Relaxed structures from a DFT study of a free-standing (001) film of 12 cation layers cut from polar orthorhombic (Pca21) Hf0.5Zr0.5O2; polar axis c, Hf and Zr in alternate planes, with 1 × (OH⁻ added on the positive face and H⁺ added on the negative face) per 26 Å² cell

They can include metastable forms, forms that only their symmetry keeps from distorting, and reference structures, such as a clean host or a free molecule. Many lattices were held, and may come from another functional. Learned potentials proposed many of the starting structures, and made any amorphous part.

A film (2 H, 12 Hf, 49 O and 12 Zr atoms), relaxed in r2SCAN+rVV10:
75
Lattice="5.0381 0 0 -0.0016 5.2489 0 0 0 45" pbc="T T F"
H 3.596 4.759 6.994
O 2.87 4.097 7.076
O 4.729 0.696 7.696
O 0.634 3.148 8.163
Zr 3.864 2.48 8.34
Hf 1.316 4.979 8.364
O 2.384 1.241 9.331
O 2.84 3.897 9.601
O 4.602 1.99 10.301
O 0.484 4.685 10.291
Zr 1.379 2.801 10.745
Hf 3.693 0.169 10.82
O 2.295 1.35 11.981
O 2.739 4 12.069
O 4.631 0.638 12.71
O 0.418 3.268 12.685
Zr 3.699 2.451 13.292
Hf 1.344 5.056 13.303
O 2.299 1.225 14.545
O 2.723 3.869 14.575
O 4.632 1.95 15.199
O 0.366 4.571 15.168
Hf 3.678 0.167 15.817
Zr 1.341 2.786 15.816
O 2.312 1.367 17.086
O 2.729 4.017 17.093
O 4.674 0.669 17.68
O 0.394 3.297 17.712
Zr 3.694 2.45 18.337
Hf 1.353 5.072 18.347
O 2.308 1.221 19.615
O 2.722 3.868 19.62
O 4.646 1.938 20.23
O 0.359 4.568 20.206
Hf 3.681 0.167 20.872
Zr 1.342 2.789 20.864
O 2.314 1.373 22.145
O 2.727 4.02 22.145
O 4.677 0.675 22.73
O 0.389 3.304 22.756
Zr 3.693 2.454 23.39
Hf 1.353 5.076 23.399
O 2.308 1.223 24.67
O 2.721 3.87 24.674
O 4.647 1.938 25.282
O 0.358 4.568 25.258
Hf 3.68 0.168 25.926
Zr 1.342 2.789 25.917
O 2.315 1.374 27.197
O 2.728 4.021 27.201
O 4.677 0.678 27.782
O 0.389 3.304 27.81
Zr 3.694 2.454 28.445
Hf 1.349 5.076 28.454
O 2.308 1.224 29.715
O 2.722 3.872 29.73
O 4.646 1.939 30.343
O 0.355 4.571 30.313
Hf 3.667 0.168 30.981
Zr 1.35 2.786 30.966
O 2.318 1.379 32.236
O 2.725 4.025 32.271
O 4.671 0.675 32.846
O 0.397 3.302 32.858
Zr 3.716 2.463 33.484
Hf 1.301 5.051 33.547
O 2.339 1.245 34.692
O 2.746 3.868 34.791
O 4.728 1.916 35.445
O 0.352 4.571 35.447
Hf 3.575 0.211 35.976
Zr 1.5 2.703 36.053
O 2.448 1.432 37.196
O 2.688 4.114 37.346
H 2.288 4.693 38.006

A film (2 H, 12 Hf, 49 O and 12 Zr atoms), relaxed in r2SCAN+rVV10:
75
Lattice="5.0381 0 0 -0.0016 5.2489 0 0 0 45.1" pbc="T T F"
H 1.406 2.012 7.015
O 2.112 1.341 7.138
O 0.346 3.314 7.783
O 4.41 0.544 8.212
Zr 3.717 2.354 8.399
Hf 1.168 5.091 8.453
O 2.665 3.894 9.416
O 2.19 1.258 9.671
O 4.521 2.053 10.377
O 0.396 4.613 10.365
Hf 3.638 0.187 10.833
Zr 1.328 2.786 10.887
O 2.292 1.35 12.146
O 2.728 4.001 12.059
O 4.637 0.639 12.739
O 0.424 3.262 12.812
Zr 3.693 2.434 13.372
Hf 1.34 5.069 13.379
O 2.724 3.872 14.625
O 2.297 1.22 14.65
O 4.629 1.941 15.273
O 0.366 4.577 15.252
Hf 3.674 0.162 15.902
Zr 1.337 2.787 15.885
O 2.304 1.366 17.172
O 2.721 4.011 17.163
O 4.664 0.663 17.765
O 0.385 3.294 17.783
Zr 3.688 2.446 18.416
Hf 1.347 5.068 18.424
O 2.3 1.215 19.697
O 2.715 3.863 19.695
O 4.639 1.933 20.309
O 0.354 4.561 20.283
Hf 3.676 0.16 20.95
Zr 1.337 2.782 20.942
O 2.309 1.366 22.224
O 2.723 4.013 22.222
O 4.672 0.667 22.808
O 0.385 3.296 22.835
Zr 3.689 2.445 23.469
Hf 1.348 5.068 23.478
O 2.304 1.214 24.749
O 2.717 3.861 24.752
O 0.354 4.559 25.337
O 4.643 1.93 25.361
Hf 3.676 0.159 26.005
Zr 1.339 2.781 25.996
O 2.311 1.365 27.277
O 2.724 4.012 27.28
O 4.673 0.668 27.862
O 0.386 3.294 27.891
Zr 3.691 2.445 28.525
Hf 1.345 5.066 28.534
O 2.306 1.214 29.796
O 2.719 3.862 29.81
O 4.643 1.929 30.424
O 0.352 4.561 30.394
Zr 1.348 2.777 31.048
Hf 3.664 0.158 31.062
O 2.316 1.37 32.318
O 2.723 4.016 32.352
O 4.669 0.665 32.928
O 0.395 3.292 32.94
Zr 3.715 2.454 33.566
Hf 1.299 5.041 33.628
O 2.338 1.235 34.774
O 2.745 3.858 34.872
O 4.728 1.906 35.528
O 0.351 4.561 35.529
Hf 3.574 0.2 36.058
Zr 1.499 2.693 36.135
O 2.447 1.422 37.278
O 2.687 4.104 37.429
H 2.286 4.687 38.085

A film (2 H, 12 Hf, 49 O and 12 Zr atoms), relaxed in r2SCAN+rVV10:
75
Lattice="5.0381 0 0 -0.0016 5.2489 0 0 0 44.9" pbc="T T F"
H 3.594 4.769 7
O 2.868 4.108 7.083
O 4.725 0.706 7.697
O 0.629 3.157 8.16
Zr 3.86 2.49 8.344
Hf 1.311 4.988 8.366
O 2.38 1.249 9.334
O 2.834 3.905 9.605
O 4.599 1.999 10.303
O 0.478 4.692 10.293
Zr 1.375 2.808 10.75
Hf 3.688 0.177 10.821
O 2.291 1.358 11.984
O 2.737 4.008 12.073
O 4.629 0.646 12.711
O 0.416 3.276 12.689
Zr 3.697 2.458 13.293
Hf 1.342 5.064 13.306
O 2.297 1.233 14.548
O 2.721 3.876 14.578
O 4.63 1.957 15.2
O 0.364 4.579 15.171
Hf 3.675 0.174 15.819
Zr 1.339 2.793 15.818
O 2.31 1.374 17.088
O 2.727 4.025 17.096
O 4.671 0.677 17.681
O 0.391 3.305 17.714
Zr 3.691 2.458 18.339
Hf 1.35 5.08 18.349
O 2.305 1.229 19.617
O 2.72 3.876 19.622
O 4.643 1.945 20.231
O 0.356 4.576 20.208
Hf 3.678 0.174 20.875
Zr 1.339 2.796 20.865
O 2.31 1.381 22.147
O 2.723 4.029 22.147
O 4.672 0.684 22.732
O 0.384 3.312 22.758
Zr 3.689 2.462 23.394
Hf 1.349 5.084 23.401
O 2.302 1.231 24.674
O 2.715 3.878 24.675
O 4.641 1.947 25.287
O 0.352 4.576 25.26
Hf 3.674 0.176 25.929
Zr 1.337 2.799 25.921
O 2.307 1.383 27.204
O 2.72 4.03 27.2
O 4.669 0.685 27.787
O 0.382 3.315 27.814
Zr 3.689 2.462 28.449
Hf 1.344 5.085 28.457
O 2.298 1.233 29.73
O 2.713 3.882 29.724
O 4.639 1.949 30.344
O 0.349 4.582 30.322
Hf 3.661 0.176 30.982
Zr 1.343 2.8 30.975
O 2.709 4.034 32.248
O 2.301 1.388 32.268
O 4.647 0.687 32.853
O 0.372 3.32 32.863
Zr 3.722 2.453 33.539
Hf 1.312 5.092 33.503
O 2.685 3.905 34.711
O 2.268 1.257 34.773
O 0.278 4.551 35.406
O 4.635 1.944 35.524
Hf 3.524 0.136 35.992
Zr 1.462 2.875 36.062
O 2.529 4.141 37.203
O 2.38 1.439 37.368
H 1.981 0.739 37.9
